Relaxed point defects in ZnMoO4 (P2/c)

Each is one defect in a periodic cell, named by the atoms that it adds and removes. Nearby atoms may have rearranged, and its site needn't be the most stable one. Unless it was free, the lattice is the bulk crystal's, which may come from another functional.

Mo in place of one Zn atom (Mo17O64Zn15, charge +4), loosely relaxed in r2SCAN:
96
Lattice="9.3533 -5.7417 -0.0011 -9.3533 -5.7417 0.0011 0.0199 -5.7417 -9.7382" pbc="T T T"
O 1.348 -9.18 -9.472
O -3.293 -14.957 -9.409
O -3.351 -9.174 -9.436
O 1.157 -15.091 -9.346
O 1.16 -12.203 -9.262
O 5.835 -12.194 -9.286
O -3.533 -12.127 -9.271
O 1.095 -6.366 -9.234
Mo -0.043 -16.213 -8.638
Mo -2.327 -13.187 -8.579
Zn -4.677 -10.354 -8.507
Zn 4.681 -10.383 -8.515
Zn 0.032 -10.346 -8.531
Mo -2.348 -7.533 -8.537
Mo 2.374 -7.532 -8.514
Mo 2.367 -13.2 -8.45
O -5.81 -12.195 -7.765
O -1.122 -12.196 -7.767
O 3.565 -12.119 -7.763
O -1.096 -6.379 -7.815
O -1.098 -15.123 -7.692
O -6.028 -9.182 -7.615
O -1.323 -9.204 -7.601
O 3.371 -9.164 -7.617
O 1.328 -13.695 -6.984
O 6.136 -8.056 -7.024
O -3.332 -7.989 -7.004
O 1.322 -7.993 -7.035
O 1.111 -4.996 -6.953
O 1.165 -10.744 -6.852
O 5.887 -10.736 -6.868
O -3.528 -10.804 -6.847
Zn -0.01 -12.516 -6.059
Mo -7.012 -9.669 -6.079
Mo -2.333 -9.729 -6.106
Mo 2.357 -9.686 -6.09
Zn -4.673 -6.841 -6.085
Zn 0.03 -6.79 -6.116
Zn 4.731 -6.837 -6.107
Mo 6.94 -9.659 -5.963
O -5.848 -10.774 -5.373
O 3.553 -10.781 -5.374
O -1.128 -10.766 -5.332
O -1.148 -4.998 -5.339
O -5.995 -8.038 -5.186
O -1.281 -7.979 -5.19
O 3.356 -7.973 -5.194
O 8.014 -8.006 -5.146
O -8.043 -9.211 -4.604
O -3.323 -9.228 -4.571
O 1.35 -9.198 -4.567
O 5.943 -9.278 -4.529
O 1.164 -12.182 -4.392
O -3.509 -6.467 -4.422
O 5.83 -6.468 -4.405
O 1.143 -6.383 -4.434
Zn 4.686 -10.571 -3.667
Zn -4.698 -10.442 -3.7
Mo -7.004 -7.532 -3.662
Mo -2.279 -7.539 -3.73
Mo 2.311 -7.485 -3.713
Zn 0.036 -10.413 -3.642
Mo 7.046 -7.481 -3.595
Zn -0.008 -4.631 -3.647
O -1.141 -12.127 -2.856
O -5.81 -6.452 -2.906
O -1.167 -6.47 -2.895
O 3.528 -6.474 -2.909
O 3.428 -9.28 -2.783
O -5.989 -9.24 -2.748
O -1.296 -9.216 -2.712
O -1.339 -3.453 -2.733
O 1.339 -2.288 -2.166
O -3.396 -8.025 -2.111
O 1.356 -8.011 -2.15
O 5.998 -7.977 -2.118
O 1.139 -5.048 -1.975
O 5.82 -5.028 -1.96
O 1.17 -10.737 -1.944
O -3.54 -5.048 -1.946
Mo 2.438 -9.65 -1.346
Mo -2.51 -9.51 -1.331
Zn 0.037 -6.766 -1.228
Zn 4.628 -6.82 -1.206
Zn -4.719 -6.742 -1.208
Mo 2.342 -3.972 -1.237
Mo -2.354 -3.947 -1.215
Zn 0.034 -1.17 -1.249
O -1.157 -5.002 -0.455
O 3.534 -5.033 -0.462
O -1.113 -10.677 -0.359
O -5.862 -4.989 -0.43
O -6.005 -7.967 -0.302
O 3.244 -8.049 -0.278
O -1.331 -7.939 -0.319
O -1.32 -2.246 -0.281

Mo in place of one Zn atom (Mo17O64Zn15, charge +3, atomic moments summing to 0.9 μB), loosely relaxed in r2SCAN:
96
Lattice="9.3533 -5.7417 -0.0011 -9.3533 -5.7417 0.0011 0.0199 -5.7417 -9.7382" pbc="T T T"
O 1.343 -9.178 -9.463
O 1.25 -15.072 -9.371
O -3.315 -14.928 -9.44
O -3.345 -9.168 -9.445
O 1.157 -12.193 -9.277
O 5.84 -12.184 -9.288
O -3.531 -12.12 -9.279
O 1.11 -6.362 -9.229
Mo -2.336 -13.201 -8.594
Mo 0 -16.207 -8.545
Mo 2.348 -13.22 -8.478
Zn -4.657 -10.367 -8.522
Zn 4.679 -10.384 -8.529
Zn 0.017 -10.345 -8.529
Mo -2.34 -7.526 -8.538
Mo 2.371 -7.53 -8.51
O -5.808 -12.197 -7.756
O -1.133 -12.212 -7.768
O 3.551 -12.149 -7.772
O -1.091 -6.385 -7.814
O -1.161 -15.143 -7.698
O -5.984 -9.19 -7.589
O -1.324 -9.192 -7.601
O 3.37 -9.17 -7.617
O 1.326 -13.704 -6.998
O 6.117 -8.062 -7.027
O -3.333 -7.98 -7.014
O 1.319 -7.988 -7.03
O -3.521 -10.792 -6.851
O 1.159 -10.742 -6.859
O 5.859 -10.747 -6.869
O 1.145 -4.957 -6.914
Zn -0.013 -12.519 -6.073
Mo -6.953 -9.654 -6.054
Mo -2.337 -9.713 -6.091
Mo 2.351 -9.686 -6.091
Zn -4.671 -6.832 -6.088
Zn -0.002 -6.827 -6.085
Zn 4.725 -6.832 -6.1
Mo 6.92 -9.667 -5.973
O 3.541 -10.783 -5.37
O -1.161 -5 -5.353
O -5.819 -10.785 -5.339
O -1.134 -10.77 -5.336
O -5.999 -8.024 -5.183
O -1.314 -7.995 -5.168
O 3.359 -7.988 -5.188
O 8.013 -8.016 -5.156
O -8.029 -9.211 -4.586
O -3.353 -9.223 -4.588
O 1.34 -9.204 -4.576
O 5.935 -9.28 -4.532
O 1.153 -12.183 -4.404
O -3.535 -6.459 -4.411
O 5.838 -6.479 -4.414
O 1.149 -6.402 -4.436
Zn -4.675 -10.418 -3.663
Mo -7.028 -7.528 -3.652
Mo -2.31 -7.52 -3.678
Mo 2.321 -7.496 -3.694
Zn -0.008 -4.648 -3.663
Zn 4.653 -10.542 -3.644
Zn 0.015 -10.386 -3.647
Mo 7.052 -7.487 -3.604
O -1.137 -12.127 -2.871
O -5.823 -6.454 -2.906
O 3.528 -6.467 -2.902
O -1.155 -6.428 -2.914
O 3.394 -9.255 -2.762
O -5.997 -9.224 -2.735
O -1.324 -9.195 -2.749
O -1.333 -3.452 -2.743
O 1.337 -8.011 -2.161
O 1.322 -2.273 -2.155
O -3.355 -8.02 -2.123
O 6.006 -7.978 -2.126
O 1.163 -10.757 -1.955
O -3.535 -5.038 -1.951
O 1.141 -5.038 -1.977
O 5.826 -5.041 -1.982
Mo 2.41 -9.677 -1.298
Mo -2.412 -9.624 -1.281
Zn -4.685 -6.806 -1.234
Zn 0.031 -6.776 -1.244
Zn 4.638 -6.824 -1.21
Mo 2.338 -3.966 -1.231
Mo -2.349 -3.94 -1.223
Zn 0.03 -1.12 -1.235
O -1.156 -4.996 -0.456
O 3.532 -5.027 -0.462
O -1.111 -10.648 -0.428
O -5.839 -5.019 -0.449
O -6.014 -7.967 -0.3
O 3.272 -8.043 -0.289
O -1.323 -7.935 -0.317
O -1.314 -2.239 -0.292
